Relaxed surfaces of SrGd2BeO5 (Pnma)

Miller indices refer to the conventional cell with roughly a = 9.5 Å, b = 7.2 Å, c = 6.5 Å. A slab's termination, or an adsorbate's site, needn't be the most stable one. Unless it was free, the lattice is the bulk crystal's, which may come from another functional.

A (021) slab (16 Be, 32 Gd, 80 O and 16 Sr atoms), relaxed in r2SCAN with the first 54 atoms held:
144
Lattice="9.5505 0 0 0 14.7388 0 0 0 28.0756" pbc="T T F"
O 3.904 0.928 11.848
Be 1.064 5.35 11.83
O 2.719 5.632 11.987
O 2.531 12.962 11.965
Gd 6.46 9.899 12.132
O 8.679 1.513 12.175
Sr 4.966 13.338 12.176
Gd 6.46 2.375 12.408
O 9.384 13.804 12.436
Gd 3.09 3.239 12.529
O 0.166 6.549 12.5
O 0.872 4.102 12.762
Sr 4.585 7.015 12.761
Gd 3.09 10.454 12.805
O 6.832 14.722 12.949
O 7.019 7.392 12.971
Be 8.487 0.265 13.107
O 5.647 4.687 13.089
Be 3.711 0.788 13.399
O 0.872 11.104 13.417
O 2.244 8.4 13.535
O 2.057 1.07 13.557
Gd 7.865 5.337 13.701
Sr 9.36 8.776 13.745
O 5.647 11.69 13.745
O 4.941 9.242 14.006
Gd 7.865 12.552 13.978
O 4.609 1.987 14.07
Gd 1.685 13.416 14.098
Sr 0.19 2.453 14.33
O 3.904 14.278 14.331
Gd 1.685 5.892 14.374
O 7.307 2.83 14.541
O 7.494 10.16 14.519
O 8.679 0.125 14.658
Be 5.839 10.442 14.676
O 3.904 6.542 14.987
Be 1.064 10.965 14.969
O 2.531 3.838 15.104
O 2.719 11.246 15.126
Gd 6.46 0.775 15.271
Sr 4.966 4.214 15.315
O 8.679 7.128 15.314
Gd 6.46 7.99 15.547
O 9.384 4.68 15.575
O 0.166 12.164 15.639
Gd 3.09 8.854 15.667
Gd 3.09 1.33 15.944
O 0.872 9.716 15.9
Sr 4.585 12.63 15.9
O 6.832 5.598 16.088
O 7.019 13.006 16.11
Be 8.487 5.88 16.246
O 5.647 10.302 16.228
O 6.335 0.418 7.462
O 5.459 12.453 7.716
Gd 8.136 1.378 7.964
O 8.524 3.513 8.07
Sr 0.12 6.011 8.1
Be 5.907 13.873 8.117
O 4.591 3.894 8.283
Gd 1.321 10.068 8.507
O 1.491 12.297 8.493
O 3.607 10.1 8.622
O 7.42 6.296 8.729
Be 1.252 13.799 8.796
Sr 5.037 7.766 8.919
O 2.724 6.874 8.996
Gd 6.58 4.302 9.059
O 8.78 10.747 9.095
Gd 3.677 12.446 9.089
O 2.599 14.486 9.215
O 9.476 14.569 9.223
Gd 6.663 11.359 9.298
Sr 4.486 1.537 9.367
O 0.05 8.25 9.357
Gd 3.296 4.843 9.749
O 5.791 13.823 9.73
O 7.144 1.773 9.895
O 6.813 9.155 9.86
Be 8.484 9.379 9.899
Be 3.685 9.943 10.218
O 0.719 5.446 10.27
O 2.215 2.646 10.541
O 5.332 5.926 10.518
Sr 9.395 3.208 10.566
O 2.032 10.092 10.642
Gd 7.956 6.955 10.844
O 4.647 11.157 10.814
Gd 7.753 14.432 10.754
Gd 1.819 7.71 10.888
O 4.96 3.448 11.02
O 4.054 8.681 11.091
Sr 0.272 11.68 11.198
Gd 1.795 0.386 11.259
O 7.456 4.576 11.362
O 7.338 12.065 11.415
Be 5.767 4.782 11.535
O 8.629 9.339 11.51
Be 3.783 6.448 16.54
O 0.921 1.89 16.565
O 2.094 6.654 16.713
O 2.212 13.903 16.661
Gd 7.755 10.843 16.817
Sr 9.278 14.288 16.878
O 5.496 2.548 16.985
O 4.591 7.781 17.056
Gd 7.732 3.519 17.187
Gd 1.594 4.274 17.231
O 4.903 0.073 17.261
Gd 1.797 11.536 17.322
O 7.518 1.138 17.433
Sr 0.155 8.022 17.509
O 7.335 8.584 17.535
O 4.218 5.303 17.558
O 8.832 5.783 17.806
Be 5.865 1.287 17.857
Be 1.066 1.851 18.177
O 2.737 2.075 18.216
O 2.407 9.457 18.181
Gd 6.255 6.387 18.326
O 3.759 12.146 18.346
O 9.5 2.98 18.718
Sr 5.064 9.693 18.709
Gd 2.887 14.61 18.777
O 0.074 11.399 18.852
O 6.951 11.483 18.861
O 0.77 0.483 18.98
Gd 2.971 6.927 19.016
Gd 5.873 13.523 18.987
O 6.826 4.356 19.08
Sr 4.514 3.464 19.157
O 2.13 4.933 19.347
Be 8.298 12.169 19.28
O 5.943 1.129 19.454
Gd 8.229 1.162 19.568
O 8.06 13.672 19.583
O 4.959 7.335 19.793
Sr 9.43 5.218 19.976
O 1.026 7.717 20.006
Be 3.643 12.096 19.959
Gd 1.414 9.852 20.112
O 4.091 13.515 20.36
O 3.213 10.813 20.614

A (120) slab (16 Be, 32 Gd, 80 O and 16 Sr atoms), relaxed in r2SCAN with the first 56 atoms held:
144
Lattice="6.4325 0 0 0 20.4101 0 0 0 28.9784" pbc="T T F"
O 1.031 1.735 11.915
O 4.247 11.672 12.016
O 4.202 1.291 12.082
Gd 3.623 5.99 12.065
O 1.273 15.357 12.148
Be 1.309 10.567 12.432
Gd 3.623 16.307 12.361
O 6.367 9.727 12.748
Sr 2.617 19.955 12.739
O 5.16 3.521 12.762
O 1.273 5.417 12.851
Sr 3.816 9.393 12.874
O 0.066 19.621 12.865
Be 5.124 18.781 13.181
Gd 2.81 13.041 13.252
Gd 2.81 2.948 13.548
O 2.231 7.647 13.531
O 5.16 13.991 13.465
O 2.185 17.677 13.597
Gd 6.026 1.521 13.747
O 5.402 7.203 13.698
O 1.944 10.888 13.831
O 5.447 17.232 13.764
Gd 6.026 11.838 14.044
Be 1.908 6.098 14.114
O 3.282 5.258 14.431
Sr 0.6 15.486 14.422
O 4.489 19.462 14.445
O 1.944 0.948 14.534
O 3.151 15.152 14.548
Sr 5.833 4.924 14.556
Gd 0.407 8.572 14.935
Be 4.525 14.312 14.864
O 4.489 9.522 15.148
O 0.986 3.178 15.214
Gd 0.407 18.889 15.231
O 1.031 13.208 15.28
O 4.247 2.734 15.381
O 4.202 12.763 15.447
Gd 3.623 17.462 15.43
O 1.273 6.419 15.513
Gd 3.623 7.369 15.726
Be 1.309 1.629 15.797
O 6.367 0.789 16.113
Sr 2.617 11.017 16.105
O 5.16 14.993 16.127
Sr 3.816 0.455 16.239
O 0.066 10.683 16.23
O 1.273 16.889 16.216
Be 5.124 9.843 16.547
Gd 2.81 4.103 16.617
O 5.16 5.053 16.83
Gd 2.81 14.42 16.914
O 2.231 19.119 16.897
O 2.185 8.739 16.963
O 5.402 18.675 17.064
O 5.026 16.562 7.756
Sr 6.006 2.139 7.906
O 3.765 3.01 7.906
O 1.82 18.305 7.913
O 4.479 6.739 8.398
O 1.132 4.197 8.498
Gd 0.291 6.152 8.598
Gd 0.571 16.607 8.577
Be 5.064 11.889 8.695
O 4.307 13.194 8.75
Be 1.106 19.345 8.745
Gd 3.813 15.231 8.938
O 4.48 0.238 9.025
O 1.172 0.488 8.971
Gd 3.4 4.808 8.998
O 4.081 10.699 9.071
O 0.129 11.724 9.164
Sr 3.995 18.348 9.153
Sr 2.668 8.716 9.256
O 1.477 14.516 9.331
Gd 3.033 1.668 9.505
O 0.028 8.164 9.594
Be 5.014 7.325 9.84
O 0.184 18.646 9.827
Gd 2.44 12.192 10.024
O 5.334 2.553 10.136
O 2.016 6.341 10.208
O 2.391 16.69 10.367
O 5.491 5.851 10.531
Gd 5.826 10.207 10.523
O 5.362 16.092 10.494
Gd 5.962 0.309 10.75
Be 1.941 15.093 10.757
O 4.276 8.062 10.96
O 3.189 3.753 11.086
Sr 0.629 3.944 11.055
O 1.829 9.934 11.059
Sr 5.793 13.717 11.086
O 3.254 14.199 11.175
Be 4.558 2.824 11.475
Gd 0.369 17.4 11.712
O 4.424 18.535 11.764
Gd 0.483 7.393 11.9
O 0.991 12.195 11.99
O 5.442 8.216 16.988
Gd 5.949 13.017 17.079
O 2.009 1.875 17.214
Gd 6.063 3.011 17.266
Be 1.874 17.586 17.503
O 3.179 6.211 17.803
Sr 0.639 6.693 17.892
O 4.604 10.476 17.919
Sr 5.804 16.466 17.924
O 3.243 16.657 17.892
O 2.157 12.348 18.019
Be 4.491 5.317 18.222
Gd 0.471 20.101 18.229
O 0.942 14.56 18.448
O 1.071 4.318 18.485
Gd 0.606 10.202 18.455
O 4.042 3.72 18.612
O 4.417 14.069 18.771
O 1.099 17.857 18.843
Gd 3.992 8.217 18.954
Be 1.419 13.086 19.139
O 6.249 1.765 19.152
O 6.405 12.246 19.384
Gd 3.399 18.742 19.473
O 4.956 5.894 19.647
Sr 3.764 11.693 19.722
Sr 2.438 2.063 19.825
O 6.302 8.686 19.814
O 2.352 9.71 19.908
Gd 2.62 5.179 20.041
Gd 3.033 15.602 19.981
O 5.261 19.922 20.008
O 1.952 20.172 19.954
Be 5.327 1.066 20.234
O 2.124 7.215 20.227
Be 1.368 8.52 20.283
Gd 5.862 3.804 20.401
Gd 6.141 14.258 20.381
O 5.3 16.213 20.481
O 1.953 13.671 20.581
O 4.612 2.105 21.066
O 2.667 17.4 21.072
Sr 0.426 18.272 21.073
O 1.407 3.848 21.223

A (410) slab (20 Be, 40 Gd, 100 O and 20 Sr atoms), relaxed in r2SCAN with the first 68 atoms held:
180
Lattice="6.4325 0 0 0 30.3116 0 0 0 25.9585" pbc="T T F"
O 0.986 9.389 10.966
O 2.231 24.544 10.966
O 6.367 1.759 11.122
Gd 2.81 11.062 11.13
O 3.282 16.915 11.122
Gd 0.407 26.218 11.13
Be 4.525 13.114 11.156
Be 5.124 28.27 11.156
Gd 6.026 7.206 11.33
Gd 3.623 22.362 11.33
O 4.247 9.239 11.416
O 5.16 14.525 11.422
O 5.402 24.395 11.416
O 4.489 29.68 11.422
Sr 3.816 1.646 11.46
Sr 5.833 16.802 11.46
Sr 2.617 5.179 12.232
Sr 0.6 20.335 12.232
O 1.944 7.457 12.27
O 1.031 12.742 12.276
O 1.273 22.613 12.27
O 2.185 27.898 12.276
Gd 2.81 14.775 12.362
Gd 0.407 29.931 12.362
Be 1.309 8.867 12.536
Be 1.908 24.023 12.536
O 0.066 5.067 12.57
Gd 6.026 10.92 12.563
O 3.151 20.223 12.57
Gd 3.623 26.075 12.563
O 4.202 12.593 12.727
O 5.447 27.749 12.727
O 4.489 3.495 12.792
O 5.16 18.65 12.792
O 2.231 1.058 13.232
O 1.944 10.157 13.167
O 0.986 16.214 13.232
O 1.273 25.312 13.167
Gd 0.407 2.732 13.396
Be 5.124 4.784 13.422
O 6.367 8.584 13.388
Gd 2.81 17.887 13.396
Be 4.525 19.94 13.422
O 3.282 23.74 13.388
Gd 6.026 14.032 13.596
Gd 3.623 29.188 13.596
O 5.402 0.909 13.682
O 4.489 6.195 13.688
Sr 3.816 8.472 13.726
O 4.247 16.065 13.682
O 5.16 21.35 13.688
Sr 5.833 23.628 13.726
O 2.185 4.412 14.542
Sr 2.617 12.005 14.498
O 1.944 14.282 14.536
O 1.031 19.568 14.542
Sr 0.6 27.161 14.498
O 1.273 29.438 14.536
Gd 0.407 6.445 14.628
Gd 2.81 21.601 14.628
Be 1.908 0.537 14.802
Gd 3.623 2.589 14.829
O 0.066 11.892 14.836
Be 1.309 15.693 14.802
Gd 6.026 17.745 14.829
O 3.151 27.048 14.836
O 5.447 4.263 14.993
O 4.202 19.418 14.993
Sr 0.642 6.691 7.685
Sr 2.574 21.847 7.685
O 2.339 14.606 7.753
O 0.877 29.761 7.753
Gd 2.632 0.799 8.036
Gd 0.584 15.955 8.036
O 5.38 4.972 8.222
O 3.027 6.235 8.174
O 1.501 8.849 8.216
Gd 3.457 12.726 8.239
O 5.295 14.451 8.235
O 4.269 20.128 8.222
O 0.189 21.39 8.174
O 1.716 24.005 8.216
Gd 6.191 27.882 8.239
O 4.353 29.607 8.235
Be 2.083 10.251 8.293
Be 1.133 25.407 8.293
O 1.372 11.625 8.41
O 1.844 26.781 8.41
O 1.102 2.502 8.674
O 2.114 17.658 8.674
Be 4.542 6.187 8.777
O 3.518 10.469 8.792
Be 5.106 21.343 8.777
O 6.131 25.625 8.792
O 4.209 2.238 8.939
O 5.44 17.393 8.939
Gd 2.947 4.188 9.008
Gd 0.27 19.344 9.008
Gd 5.91 0.655 9.086
O 5.142 7.606 9.138
Sr 5.842 9.92 9.129
Gd 3.739 15.811 9.086
O 4.507 22.762 9.138
Sr 3.807 25.076 9.129
Gd 2.801 7.897 9.922
Sr 0.525 13.387 9.896
Gd 0.416 23.053 9.922
Sr 2.691 28.543 9.896
O 1.051 5.951 9.999
O 2.165 21.107 9.999
O 1.961 0.557 10.137
O 1.255 15.713 10.137
Gd 6.13 4.156 10.157
Gd 3.519 19.312 10.157
Be 1.342 2.015 10.308
O 3.11 13.379 10.311
Be 1.874 17.171 10.308
O 0.107 28.535 10.311
O 4.268 5.565 10.444
O 5.381 20.721 10.444
O 5.208 11.855 10.512
O 4.441 27.011 10.512
O 1.994 3.288 10.93
O 1.222 18.443 10.93
O 4.438 10.36 15.028
O 5.211 25.515 15.028
O 2.138 8.065 15.519
O 1.078 23.22 15.519
O 3.303 0.161 15.571
O 1.315 1.791 15.605
Be 5.093 11.639 15.65
O 6.346 15.317 15.571
O 1.901 16.947 15.605
Be 4.556 26.795 15.65
Gd 0.263 9.492 15.819
O 4.466 13.088 15.819
Gd 2.953 24.647 15.819
O 5.183 28.243 15.819
Gd 3.607 5.896 15.943
O 5.316 7.677 15.946
Gd 6.042 21.052 15.943
O 4.333 22.833 15.946
Sr 5.806 0.268 16.053
Sr 3.842 15.424 16.053
O 1.215 6.029 16.839
Gd 0.544 13.042 16.833
O 2.001 21.185 16.839
Gd 2.672 28.198 16.833
Gd 3.457 9.491 16.947
Gd 6.191 24.647 16.947
O 4.532 2.247 16.976
Sr 0.404 3.733 16.969
O 2.222 11.413 17.027
O 5.117 17.403 16.976
Sr 2.812 18.889 16.969
O 0.995 26.569 17.027
Be 1.82 7.454 17.24
Be 1.396 22.609 17.24
O 5.338 11.145 17.27
O 4.311 26.301 17.27
Gd 2.716 0.921 17.683
O 4.58 4.806 17.683
O 0.93 8.642 17.747
O 2.18 14.365 17.693
Gd 0.5 16.077 17.683
O 5.069 19.961 17.683
O 2.286 23.798 17.747
O 1.036 29.521 17.693
Be 3.855 3.453 17.803
O 3.339 7.478 17.812
Be 5.794 18.609 17.803
O 6.31 22.634 17.812
Gd 3.853 12.853 17.935
Gd 5.796 28.008 17.935
O 5.592 14.228 18.181
O 4.057 29.383 18.181
O 2.452 3 18.263
Sr 5.675 6.933 18.288
O 0.764 18.156 18.263
Sr 3.974 22.089 18.288

A (100) slab (8 Be, 16 Gd, 40 O and 8 Sr atoms), relaxed in r2SCAN with the first 40 atoms held:
72
Lattice="6.4325 0 0 0 7.1919 0 0 0 34.8333" pbc="T T F"
O 6.367 1.798 12.475
Sr 2.617 5.394 12.451
Sr 3.816 1.798 12.832
O 0.066 5.394 12.807
O 4.489 3.972 13.513
O 4.489 6.816 13.513
Be 5.124 5.394 13.705
Gd 0.407 0.158 14.327
Gd 0.407 3.438 14.327
O 2.231 1.798 14.698
O 2.185 5.394 14.885
O 5.402 1.798 15.173
O 5.447 5.394 15.36
Gd 3.623 3.754 15.731
Gd 3.623 7.034 15.731
Be 1.908 1.798 16.353
O 1.273 0.376 16.545
O 1.273 3.22 16.545
Sr 0.6 5.394 17.226
O 3.282 1.798 17.251
Sr 5.833 1.798 17.607
O 3.151 5.394 17.583
O 5.16 3.972 18.288
O 5.16 6.816 18.288
Be 4.525 5.394 18.48
Gd 2.81 0.158 19.102
Gd 2.81 3.438 19.102
O 0.986 1.798 19.473
O 1.031 5.394 19.661
O 4.247 1.798 19.948
O 4.202 5.394 20.135
Gd 6.026 3.754 20.507
Gd 6.026 7.034 20.507
Be 1.309 1.798 21.128
O 1.944 0.376 21.32
O 1.944 3.22 21.32
O 6.367 1.798 22.026
Sr 2.617 5.394 22.001
Sr 3.816 1.798 22.382
O 0.066 5.394 22.358
Sr 5.422 1.798 7.946
O 2.876 1.798 8.064
O 4.921 3.959 8.649
O 4.921 6.829 8.649
Be 4.876 5.394 9.071
Gd 2.796 0.195 9.528
Gd 2.796 3.401 9.528
O 0.739 1.798 9.915
O 1.029 5.394 9.967
O 4.256 1.798 10.43
O 4.333 5.394 10.596
Gd 6.053 3.717 10.927
Gd 6.053 7.071 10.927
Be 1.273 1.798 11.572
O 1.929 0.387 11.73
O 1.929 3.209 11.73
O 4.504 3.982 23.103
O 4.504 6.805 23.103
Be 5.16 5.394 23.261
Gd 0.379 0.121 23.907
Gd 0.379 3.475 23.907
O 2.099 1.798 24.238
O 2.177 5.394 24.403
O 5.403 1.798 24.867
O 5.694 5.394 24.918
Gd 3.637 3.791 25.305
Gd 3.637 6.997 25.305
Be 1.557 1.798 25.763
O 1.511 0.363 26.184
O 1.511 3.233 26.184
O 3.557 5.394 26.77
Sr 1.011 5.394 26.888
